Relaxed structures from a DFT study of these cases:
- W on Ga's site with added H near the interface of amorphous Al2O3 on amorphous InGa3Zn2O8
- W on Ga's site near the interface of amorphous Al2O3 on amorphous InGa3Zn2O8

They can include metastable forms and reference structures, such as a clean host or a free molecule. Learned potentials proposed many of the starting structures, and made any amorphous part.

A periodic cell (Al52Ga29HIn10O158WZn20, charge +4), relaxed in r2SCAN:
271
Lattice="11 0 0 0 11 0 0 0 25.3497" pbc="T T T"
Ga 8.341 3.847 0.282
O 7.771 9.373 0.331
O 0.27 9.951 0.271
Zn 7.103 0.232 0.475
Zn 3.572 0.852 0.518
In 2.469 3.959 0.467
Ga 5.5 5.242 0.901
Ga 9.572 9.128 0.902
O 5.706 7.246 0.957
Ga 3.291 7.41 1.064
O 5.804 3.101 1.227
O 3.66 5.556 1.196
In 10.92 6.196 1.19
O 1.436 7.794 1.236
O 8.928 5.409 1.255
O 3.357 10.179 1.447
O 3.024 2.339 1.686
O 8.915 2.782 1.719
Zn 10.863 2.878 1.713
O 0.456 1.006 1.758
Zn 1.518 9.858 1.848
O 6.063 0.212 2.242
O 9.049 10.542 2.155
O 0.804 4.468 2.291
O 9.835 7.791 2.332
Ga 5.991 2.037 2.652
O 5.991 5.414 2.745
O 3.941 8.055 2.811
Zn 8.352 6.358 2.898
Ga 5.623 7.23 3.022
Ga 4.283 10.169 2.99
Ga 10.377 0.374 3.104
Zn 8.572 3.683 3.317
O 7.268 7.913 3.317
In 7.436 9.912 3.337
Ga 2.825 1.927 3.439
O 0.475 9.839 3.605
Zn 4.731 4.527 3.826
O 1.108 6.74 3.834
Ga 10.85 8.054 3.844
O 4.63 2.474 3.913
O 2.998 0.178 3.978
Ga 1.334 4.836 4.01
O 7.173 2.316 4.096
O 10.044 1.804 4.245
Zn 2.897 7.204 4.414
O 5.501 10.005 4.428
O 8.626 5.146 4.45
O 1.764 2.857 4.566
O 3.126 5.176 4.672
O 8.651 10.636 4.913
O 5.115 7.247 5.051
Zn 1.782 10.164 5.075
Ga 8.409 1.446 5.184
H 6.113 0.224 5.489
O 5.802 4.327 5.545
O 10.191 7.919 5.545
Ga 5.552 2.5 5.612
Zn 10.758 2.918 5.741
O 0.582 4.685 5.747
O 2.878 8.718 5.665
Ga 4.681 8.918 5.683
O 6.504 0.844 6.17
In 2.507 3.793 6.423
In 7.68 4.908 6.38
Zn 4.834 5.941 6.372
O 8.875 2.635 6.523
Zn 10.757 6.261 6.493
In 9.431 9.558 6.488
O 4.047 2.26 6.715
O 0.607 10.215 6.707
O 7.422 8.996 6.96
O 4.986 9.946 7.238
O 0.995 2.493 7.418
O 9.25 5.591 7.449
O 1.228 7.009 7.627
Zn 1.409 0.63 7.704
O 3.625 5.08 7.696
O 6.217 6.061 7.763
Ga 0.792 8.708 7.894
W 6.632 10.279 7.912
O 8.498 0.126 8.03
O 6.611 3.509 7.961
Ga 4.404 1.634 8.397
In 8.088 2.241 8.48
O 9.987 9.03 8.543
Ga 5.248 4.549 8.71
O 3.129 0.328 8.757
Zn 2.74 6.551 8.759
O 4.192 7.974 8.839
O 6.067 0.938 8.855
Ga 0.309 2.852 9.131
Zn 9.26 5.351 9.3
Ga 3.426 9.496 9.336
O 1.568 9.373 9.391
O 0.109 0.93 9.485
O 9.586 3.384 9.525
In 6.112 7.314 9.478
O 4.353 3.023 9.572
O 6.573 9.524 9.563
Ga 9.581 10.824 9.694
O 1.599 3.967 9.81
O 8.084 6.92 10.012
Ga 9.622 7.95 10.053
O 5.1 5.611 10.216
O 10.608 6.447 10.24
Zn 1.704 0.115 10.386
O 8.33 1.107 10.459
Zn 6.524 0.483 10.819
Ga 3.037 3.245 10.802
O 2.489 6.826 10.797
O 9.733 9.527 11.06
O 3.232 9.771 11.229
In 0.95 5.363 11.344
O 2.338 1.632 11.421
In 9.227 2.63 11.739
Ga 4.222 6.279 11.733
Zn 7.772 6.299 11.922
O 5.27 1.135 12.048
O 5.953 7.253 11.999
Ga 2.272 8.33 11.991
O 0.049 3.544 12.096
O 3.321 4.543 12.094
O 8.2 4.466 12.109
Zn 3.705 0.178 12.556
O 10.276 1.031 12.813
Ga 1.048 1.504 12.825
O 8.416 7.903 12.944
Ga 9.829 9.122 12.92
O 0.65 8.346 12.966
O 3.499 7.462 13.072
Ga 6.145 1.95 13.443
O 0.664 5.669 13.366
Ga 6.619 8.353 13.428
O 1.989 10.963 13.417
O 7.999 2.123 13.559
O 5.965 3.761 13.615
O 6.504 10.155 13.679
Zn 4.053 4.109 13.805
Al 7.838 4.101 13.819
Al 0.194 4.068 13.93
O 1.419 2.754 14.033
Al 0.731 7.109 14.323
O 9.718 10.044 14.482
Ga 9.441 0.95 14.614
O 9.525 3.984 14.566
O 7.509 5.657 14.7
Al 3.763 7.522 14.9
O 4.202 5.71 15.013
O 5.774 7.634 14.985
O 5.486 1.409 15.109
O 3.418 9.343 15.079
Al 2.04 10.475 15.122
O 2.102 6.853 15.334
O 10.324 7.323 15.31
Al 6.463 10.889 15.274
O 3.3 3.45 15.543
Al 5.896 5.8 15.573
Al 8.757 6.54 15.717
Al 1.524 2.519 15.827
O 0.837 4.308 15.795
O 8.044 0.422 15.878
O 10.564 1.917 15.867
Al 2.537 5.159 15.871
O 2.337 0.955 16.011
Al 9.978 9.017 16.014
O 0.733 9.653 16.012
O 8.281 8.261 16.073
Al 4.805 2.733 16.2
Al 9.825 3.574 16.378
O 5.871 4.145 16.433
O 5.774 9.825 16.46
Al 6.623 8.246 16.706
Al 4.113 9.405 16.731
O 9.019 5.2 16.884
O 8.141 2.887 16.953
O 4.106 7.675 16.968
O 6.731 6.41 17.113
Al 7.364 4.44 17.358
Al 8.018 1.228 17.473
O 2.641 5.316 17.611
O 4.373 1.981 17.682
O 1.621 2.596 17.744
O 2.973 10.226 17.664
Al 1.22 9.648 17.751
Al 2.755 1.052 17.921
O 10.256 9.149 18.044
Al 2.941 6.997 18.136
O 10.394 3.498 18.174
O 1.48 7.983 18.22
O 6.587 0.645 18.321
Al 1.282 4.354 18.38
O 6.898 8.575 18.434
O 0.982 0.241 18.55
O 9.427 0.824 18.46
Al 10.987 1.825 18.515
O 0.205 5.749 18.585
Al 9.539 5.095 18.939
Al 7.325 6.877 18.907
Al 10.839 7.459 18.932
O 9.076 6.908 19.029
O 7.577 4.836 19.066
Al 5.203 1.606 19.234
Al 9.517 10.253 19.322
Al 6.454 10.106 19.365
O 3.465 0.973 19.681
O 4.819 9.389 19.683
O 3.544 6.824 19.767
O 6.012 2.987 20.138
O 1.974 4.26 20.085
O 6.059 6.505 20.103
O 0.549 1.925 20.217
O 8.026 10.061 20.218
Al 1.06 0.169 20.442
Al 6.226 4.766 20.54
O 5.816 0.527 20.641
O 2.186 9.752 20.589
O 9.839 4.752 20.665
O 0.248 7.538 20.66
Al 4.982 7.866 20.659
O 10.516 10.334 20.738
Al 3.842 10.506 20.662
Al 3.012 5.533 20.83
Al 1.355 3.05 21.249
Al 6.637 1.907 21.481
O 4.455 4.706 21.474
Al 0.092 5.875 21.508
Al 1.793 8.164 21.532
O 6.284 8.619 21.716
O 1.84 6.26 21.923
O 3.661 8.143 21.922
Al 7.684 9.581 21.892
O 8.319 2.382 21.993
O 7.263 4.918 22.053
O 1.073 0.436 22.231
Al 8.966 4.242 22.161
O 2.756 2.502 22.257
O 0.409 3.954 22.396
O 3.978 10.941 22.473
Al 10.7 10.203 22.559
Al 4.185 3.45 22.701
O 9.174 9.078 22.721
O 9.862 6.056 22.777
O 7.198 0.089 22.892
O 5.683 2.513 22.862
Al 2.542 0.862 22.985
O 0.886 8.86 23.034
Al 8.517 1.368 23.462
Al 6.665 5.772 23.484
Al 9.314 7.497 23.538
Al 4.25 7.917 23.535
Al 5.454 10.757 23.456
O 5.113 6.437 23.73
O 10.03 0.506 23.858
O 9.282 3.832 23.993
Al 0.05 4.011 24.079
O 7.668 7.113 24.092
O 5.409 9.15 24.218
O 4.087 3.498 24.485
O 2.115 0.651 24.639
O 2.908 8.03 24.675
Al 5.786 2.635 24.753
Al 1.093 8.445 24.779
O 5.275 0.833 24.887
O 7.592 1.944 24.88
O 6.67 4.562 24.868
O 0.962 5.22 24.98
O 10.305 7.749 25.001
O 0.494 2.654 25.132
Al 6.613 8.164 25.082
Al 0.414 0.805 25.187

A periodic cell (Al52Ga29HIn10O158WZn20, charge +3, net moment 1 μB), relaxed in r2SCAN:
271
Lattice="11 0 0 0 11 0 0 0 25.3497" pbc="T T T"
Ga 8.39 3.908 0.16
In 2.473 3.895 0.277
O 7.806 9.334 0.255
O 0.292 9.975 0.264
Zn 3.567 0.87 0.54
Zn 7.245 0.222 0.627
Ga 5.529 5.09 0.919
O 5.937 7.07 0.852
Ga 9.577 9.155 0.937
O 3.69 5.451 1.043
Ga 3.179 7.243 1.025
O 8.927 5.498 1.088
O 5.777 3.11 1.177
In 10.924 6.221 1.278
O 1.41 7.799 1.259
O 8.991 2.815 1.505
O 3.407 10.19 1.507
Zn 10.963 2.966 1.568
O 0.34 1.071 1.654
O 2.987 2.392 1.66
Zn 1.554 9.909 1.81
O 8.899 10.593 2.108
O 6.085 0.358 2.359
O 0.651 4.535 2.429
O 9.858 7.866 2.447
Ga 6.067 2.215 2.696
Zn 8.345 6.403 2.741
Ga 5.666 7.253 2.735
O 3.923 7.784 2.671
O 5.971 5.397 2.789
Ga 10.251 0.467 3.032
Ga 4.378 10.492 2.977
Zn 8.907 3.579 3.213
O 7.236 7.899 3.33
Ga 2.886 2.169 3.449
In 7.402 9.914 3.531
O 0.457 9.966 3.471
O 4.69 2.667 3.948
Ga 10.97 8.173 3.903
O 3.114 0.425 3.981
O 7.293 2.55 4.015
O 1.115 6.764 3.954
O 9.942 1.965 4.114
Zn 4.81 4.731 4.103
Ga 1.183 4.834 4.167
O 8.918 5.202 4.161
Zn 2.997 7.107 4.3
O 5.409 9.807 4.307
O 1.709 2.881 4.598
O 3.056 5.108 4.782
O 8.776 10.743 4.84
Zn 1.662 10.65 4.928
Ga 8.321 1.529 5.203
O 4.79 7.245 5.259
O 2.638 8.927 5.43
Zn 0.049 2.462 5.741
Ga 5.52 2.505 5.662
Ga 4.531 8.995 5.687
O 6 4.354 5.795
O 10.769 8.337 5.796
O 0.46 4.582 5.893
In 8.082 4.729 5.962
O 0.294 0.316 6.127
O 6.602 1.064 6.133
O 8.842 2.795 6.501
In 2.499 4.001 6.61
In 9.662 9.944 6.621
Zn 5.119 6.025 6.655
Ga 1.427 8.336 6.746
O 7.496 9.289 6.741
O 4.05 2.45 6.798
Zn 10.794 6.027 7.011
O 4.749 10.037 7.206
O 8.967 5.926 7.362
O 1.538 6.687 7.475
O 1.155 2.552 7.557
H 7.297 6.85 7.621
W 6.642 10.565 7.587
Zn 1.348 0.555 7.72
O 6.352 6.882 7.848
O 3.873 5.125 7.881
O 8.558 0.366 7.976
O 1.736 9.612 8.017
Ga 4.357 1.792 8.479
In 8.024 2.369 8.495
O 9.874 9.261 8.613
O 6.102 1.24 8.709
O 6.999 4.166 8.718
Ga 3.474 9.697 8.685
O 3.134 0.53 8.932
Zn 2.822 6.568 8.954
Ga 5.261 4.561 9.106
O 4.062 8.073 9.071
Ga 0.308 2.863 9.172
Zn 8.696 5.323 9.235
O 6.457 9.815 9.429
O 0.105 0.931 9.544
O 9.599 3.436 9.486
Ga 9.505 10.828 9.697
O 4.353 3.075 9.791
In 6.02 7.74 9.79
O 1.572 4.021 9.885
O 10.467 6.378 9.883
Ga 9.601 7.986 9.915
O 7.995 7.05 10.122
O 5.012 5.879 10.299
Zn 1.675 0.199 10.359
O 8.291 1.114 10.482
Zn 6.445 0.387 10.63
Ga 2.936 3.316 10.942
O 2.281 6.791 10.883
O 2.748 9.792 11.031
O 9.742 9.484 11.102
In 0.631 5.41 11.256
O 2.322 1.678 11.527
In 9.166 2.593 11.726
Ga 4.095 6.337 11.832
O 5.266 0.965 12.015
Zn 7.746 6.323 11.978
Ga 2.119 8.352 11.976
O 10.946 3.557 12.085
O 8.146 4.466 12.14
O 5.921 7.377 12.085
O 3.356 4.593 12.192
Zn 3.606 0.105 12.374
O 10.253 1.012 12.851
Ga 1.028 1.412 12.891
Ga 9.779 9.114 12.927
O 0.563 8.316 13.017
O 3.437 7.586 13.071
O 8.406 7.85 13.088
O 0.565 5.655 13.333
Ga 6.132 1.774 13.421
Ga 6.633 8.383 13.525
O 1.99 10.903 13.457
O 7.982 2.058 13.589
O 5.951 3.607 13.619
Zn 4.098 4.046 13.838
Al 7.778 4.03 13.833
O 6.542 10.171 13.795
Al 0.127 4.042 13.894
O 1.344 2.733 14.042
Al 0.678 7.067 14.324
O 9.686 10.018 14.513
Ga 9.401 0.922 14.632
O 9.479 3.955 14.585
O 7.448 5.59 14.738
Al 3.727 7.516 14.906
O 4.185 5.699 14.991
O 5.757 7.619 15.047
O 5.47 1.368 15.149
O 3.41 9.314 15.141
Al 2.033 10.432 15.157
O 2.073 6.809 15.304
O 10.313 7.275 15.364
Al 6.447 10.875 15.384
O 3.268 3.421 15.55
Al 5.853 5.784 15.617
Al 8.737 6.492 15.698
Al 1.465 2.491 15.831
O 0.795 4.287 15.813
O 10.534 1.893 15.908
Al 2.503 5.124 15.851
O 8.043 0.386 15.95
O 2.29 0.93 16.03
Al 9.953 8.976 16.018
O 0.708 9.611 16.039
O 8.26 8.208 16.101
Al 4.776 2.696 16.203
Al 9.804 3.559 16.39
O 5.823 4.119 16.468
O 5.755 9.784 16.547
Al 6.611 8.202 16.742
Al 4.093 9.354 16.789
O 9.001 5.182 16.901
O 8.117 2.866 16.966
O 4.07 7.621 16.989
O 6.7 6.362 17.164
Al 7.346 4.42 17.357
Al 8.008 1.217 17.514
O 2.601 5.287 17.594
O 4.333 1.929 17.681
O 2.926 10.184 17.678
O 1.585 2.565 17.757
Al 1.18 9.6 17.775
Al 2.712 1.009 17.918
Al 2.907 6.953 18.144
O 10.234 9.107 18.087
O 10.361 3.473 18.214
O 6.574 0.605 18.343
O 1.445 7.934 18.256
Al 1.271 4.317 18.38
O 9.411 0.817 18.506
Al 10.969 1.8 18.532
O 6.913 8.518 18.471
O 0.95 0.207 18.564
O 0.195 5.693 18.693
Al 7.316 6.824 18.933
Al 9.522 5.037 19.008
Al 10.814 7.414 18.994
O 7.575 4.751 19.085
O 9.06 6.843 19.097
Al 5.161 1.528 19.214
Al 9.514 10.237 19.34
Al 6.438 10.038 19.378
O 4.788 9.316 19.64
O 3.425 0.911 19.686
O 3.559 6.772 19.751
O 2.031 4.198 20.049
O 6.005 2.873 20.129
O 6.042 6.417 20.099
O 0.544 1.896 20.239
O 8.021 10.058 20.229
Al 1.072 0.136 20.45
Al 6.201 4.671 20.5
O 5.737 0.41 20.624
Al 4.976 7.803 20.634
O 2.178 9.703 20.597
O 0.227 7.479 20.721
O 10.521 10.305 20.749
Al 3.852 10.438 20.674
O 9.786 4.716 20.777
Al 3.046 5.473 20.803
Al 1.43 3 21.228
Al 6.599 1.746 21.449
O 4.475 4.611 21.424
Al 1.802 8.121 21.544
Al 0.166 5.788 21.561
O 6.312 8.539 21.634
O 8.295 2.198 21.924
O 1.922 6.248 21.893
O 3.681 8.142 21.91
Al 7.699 9.491 21.878
O 7.236 4.794 22.011
Al 8.825 3.954 22.063
O 1.088 0.387 22.245
O 2.815 2.402 22.2
O 0.607 4.012 22.358
O 3.988 10.868 22.51
Al 4.231 3.348 22.64
Al 10.715 10.158 22.559
O 9.2 9.012 22.704
O 5.709 2.393 22.834
O 7.171 10.99 22.866
Al 2.562 0.807 22.992
O 10.232 6.035 23.044
O 0.893 8.825 23.053
Al 8.478 1.231 23.448
Al 6.667 5.706 23.425
Al 4.242 7.85 23.526
Al 5.451 10.691 23.521
O 5.117 6.375 23.625
Al 9.41 7.456 23.568
O 10.027 0.462 23.833
O 9.271 3.785 23.835
Al 0.005 4.296 23.958
O 7.721 7.041 23.954
O 5.43 9.055 24.201
O 4.122 3.405 24.409
O 2.118 0.689 24.653
Al 5.816 2.548 24.723
O 2.894 7.973 24.672
O 7.585 1.85 24.844
O 6.691 4.49 24.791
Al 1.075 8.438 24.801
O 5.276 0.772 24.934
O 0.516 2.775 24.982
Al 6.705 8.095 24.99
Al 0.393 0.869 25.133
O 0.993 5.294 25.054
O 10.287 7.787 25.078

A periodic cell (Al52Ga29HIn10O158WZn20, charge +3, net moment 1 μB), relaxed in r2SCAN:
271
Lattice="11 0 0 0 11 0 0 0 25.3497" pbc="T T T"
Ga 8.333 3.795 0.26
O 7.773 9.355 0.282
O 0.21 9.915 0.295
In 2.475 3.929 0.425
Zn 7.101 0.186 0.582
Zn 3.54 0.797 0.551
Ga 5.529 5.235 0.931
Ga 9.516 9.1 0.947
O 5.802 7.189 0.991
Ga 3.214 7.326 1.066
O 5.783 3.079 1.229
O 8.872 5.383 1.204
O 3.67 5.505 1.161
In 10.864 6.158 1.194
O 1.379 7.738 1.233
O 3.285 10.183 1.564
O 0.357 0.988 1.747
O 2.962 2.32 1.677
O 8.96 2.75 1.683
Zn 10.904 2.881 1.687
Zn 1.46 9.771 1.851
O 8.887 10.494 2.247
O 0.747 4.481 2.332
O 9.793 7.759 2.343
O 5.979 0.166 2.352
Ga 5.97 2.017 2.652
O 5.96 5.407 2.799
Zn 8.273 6.358 2.811
O 3.867 7.946 2.754
Ga 10.256 0.379 3.077
Ga 5.57 7.239 3.071
Ga 4.249 10.17 3.083
Zn 8.592 3.628 3.291
Ga 2.787 1.997 3.444
O 7.225 7.875 3.413
O 0.371 9.819 3.536
In 7.307 9.893 3.579
O 4.604 2.528 3.887
Zn 4.694 4.557 3.875
O 1.055 6.736 3.893
Ga 10.765 8.029 3.895
O 7.203 2.31 4.011
O 3.048 0.289 4.069
Ga 1.237 4.824 4.075
O 9.973 1.72 4.339
O 8.704 5.164 4.327
Zn 2.874 7.168 4.365
O 5.337 9.737 4.499
O 1.673 2.845 4.582
O 3.059 5.107 4.7
Zn 1.639 10.402 4.92
O 4.863 7.184 5.072
O 8.489 10.603 5.137
Ga 8.323 1.474 5.284
Ga 5.519 2.493 5.544
O 5.908 4.275 5.622
O 10.154 7.913 5.611
O 2.653 8.795 5.621
Zn 10.754 2.836 5.805
O 0.506 4.657 5.822
Ga 4.527 8.795 5.985
O 6.595 1.144 6.228
In 7.815 5.006 6.223
H 4.293 0.257 6.416
Zn 4.78 5.819 6.37
O 8.762 2.847 6.525
In 2.441 3.812 6.5
O 0.518 10.282 6.498
In 9.453 9.544 6.646
O 4.053 2.338 6.721
Zn 10.756 6.259 6.665
O 4.621 10.539 6.986
Ga 1.49 8.678 7.136
O 7.052 9.039 7.203
O 0.99 2.394 7.44
O 9.148 5.784 7.518
O 6.256 6.024 7.625
O 1.309 6.965 7.585
W 6.618 10.748 7.578
O 3.64 5.055 7.742
Zn 1.377 0.471 7.815
O 8.493 0.282 7.931
O 4.255 8.207 7.909
Ga 4.408 1.985 8.501
In 8.093 2.376 8.551
O 1.967 9.647 8.605
O 9.863 9.219 8.65
O 6.122 1.319 8.754
Zn 2.811 6.556 8.818
Ga 5.409 4.836 8.943
In 6.149 7.716 8.877
O 3.231 0.707 8.967
Ga 3.798 9.803 8.983
O 7.115 4.091 9.14
Ga 0.389 2.783 9.182
Zn 8.748 5.253 9.322
O 5.764 9.919 9.358
O 0.208 0.867 9.605
O 9.698 3.311 9.558
O 4.471 3.342 9.704
O 1.621 3.996 9.82
Ga 9.619 10.804 9.758
O 4.809 6.31 9.973
O 7.805 7.302 9.999
Ga 9.526 7.983 9.981
O 10.116 6.306 10.34
Zn 1.874 0.155 10.375
O 8.322 1.021 10.462
Zn 6.432 0.407 10.622
O 2.113 6.919 10.655
Ga 3.049 3.385 10.871
O 3.108 9.757 11.014
O 9.838 9.483 11.117
In 0.712 5.41 11.239
O 2.439 1.742 11.49
In 9.236 2.594 11.715
Zn 7.888 6.316 11.811
Ga 4.452 6.364 11.816
Ga 2.226 8.313 11.88
O 5.339 1.038 12.038
O 0.059 3.535 12.089
O 8.26 4.462 12.124
O 3.539 4.69 12.079
O 6.105 6.949 12.371
Zn 3.727 0.132 12.451
O 10.325 1.024 12.822
Ga 1.093 1.506 12.81
Ga 9.89 9.104 12.934
O 3.544 7.558 12.96
O 8.534 7.828 13.01
O 0.7 8.36 13.009
O 0.663 5.668 13.318
Ga 6.207 1.872 13.417
O 2.045 10.951 13.383
O 8.057 2.09 13.574
O 6.024 3.685 13.624
Ga 6.773 8.254 13.56
O 6.582 10.056 13.749
Zn 4.143 4.111 13.794
Al 7.862 4.098 13.816
Al 0.211 4.069 13.902
O 1.424 2.753 14.036
Al 0.754 7.09 14.301
O 9.743 10.029 14.502
Ga 9.466 0.935 14.607
O 9.555 3.997 14.586
O 7.529 5.617 14.77
Al 3.797 7.524 14.827
O 4.244 5.717 14.981
O 5.529 1.367 15.102
O 5.802 7.624 15.085
O 3.455 9.323 15.08
Al 2.073 10.454 15.089
O 2.153 6.836 15.273
O 10.38 7.295 15.346
Al 6.498 10.847 15.302
O 3.343 3.441 15.518
Al 5.912 5.796 15.614
Al 8.814 6.501 15.716
Al 1.543 2.51 15.816
O 0.878 4.309 15.8
O 8.075 0.402 15.903
O 10.585 1.907 15.887
Al 2.579 5.15 15.85
O 2.352 0.937 15.995
Al 10.007 8.994 16.014
O 0.77 9.634 16.007
O 8.306 8.215 16.084
Al 4.84 2.702 16.173
Al 9.844 3.561 16.382
O 5.875 4.13 16.456
O 5.802 9.813 16.518
Al 6.646 8.218 16.74
Al 4.136 9.371 16.735
O 9.052 5.19 16.925
O 8.16 2.882 16.967
O 4.122 7.655 17.011
O 6.739 6.376 17.177
Al 7.377 4.438 17.367
Al 8.041 1.22 17.479
O 2.659 5.306 17.599
O 4.398 1.952 17.661
O 1.649 2.574 17.738
Al 1.251 9.629 17.739
O 2.999 10.209 17.66
Al 2.779 1.03 17.9
O 10.266 9.126 18.044
O 10.429 3.48 18.178
Al 2.955 6.979 18.151
O 1.494 7.969 18.236
O 6.616 0.639 18.345
Al 1.301 4.336 18.36
O 1.002 0.213 18.548
O 9.446 0.809 18.471
Al 0.013 1.799 18.5
O 6.936 8.552 18.465
O 0.229 5.732 18.611
Al 9.56 5.07 18.943
Al 7.342 6.848 18.933
Al 10.852 7.443 18.944
O 7.59 4.8 19.091
O 9.093 6.881 19.068
Al 5.214 1.585 19.22
Al 9.522 10.231 19.319
Al 6.465 10.085 19.364
O 3.48 0.959 19.669
O 4.833 9.359 19.698
O 3.549 6.798 19.788
O 1.994 4.23 20.077
O 6.067 6.476 20.125
O 0.562 1.893 20.213
O 6.011 2.952 20.153
O 8.031 10.06 20.236
Al 1.072 0.139 20.44
Al 6.238 4.732 20.538
O 5.794 0.491 20.645
O 2.215 9.74 20.612
O 9.846 4.711 20.674
O 0.263 7.514 20.674
Al 4.986 7.84 20.677
O 10.53 10.294 20.73
Al 3.877 10.507 20.668
Al 3.018 5.501 20.841
Al 1.371 3.02 21.236
Al 6.629 1.858 21.488
O 4.458 4.668 21.488
Al 0.101 5.841 21.514
Al 1.806 8.141 21.539
O 6.287 8.583 21.738
O 1.847 6.23 21.935
O 3.664 8.109 21.945
Al 7.678 9.556 21.899
O 8.307 2.337 22.001
O 7.256 4.878 22.063
O 1.061 0.405 22.238
Al 8.954 4.201 22.156
O 2.757 2.446 22.25
O 0.446 3.935 22.392
O 3.983 10.914 22.5
Al 10.694 10.171 22.552
Al 4.187 3.39 22.688
O 9.173 9.047 22.715
O 9.87 6.02 22.785
O 7.182 0.055 22.905
O 5.68 2.451 22.876
Al 2.53 0.814 23.001
O 0.877 8.832 23.044
Al 8.496 1.327 23.478
Al 6.645 5.735 23.488
Al 9.303 7.464 23.534
Al 5.45 10.725 23.499
Al 4.231 7.885 23.563
O 5.099 6.409 23.762
O 10.017 0.475 23.86
O 9.286 3.776 23.976
Al 0.051 3.981 24.065
O 7.657 7.077 24.071
O 5.388 9.113 24.25
O 4.072 3.434 24.468
O 2.095 0.575 24.656
O 2.876 8 24.695
Al 5.77 2.593 24.768
Al 1.044 8.405 24.785
O 5.265 0.789 24.944
O 7.576 1.897 24.906
O 6.656 4.516 24.863
O 0.942 5.187 24.995
O 10.272 7.713 25.008
O 0.52 2.621 25.106
Al 6.617 8.124 25.081
Al 0.385 0.769 25.188
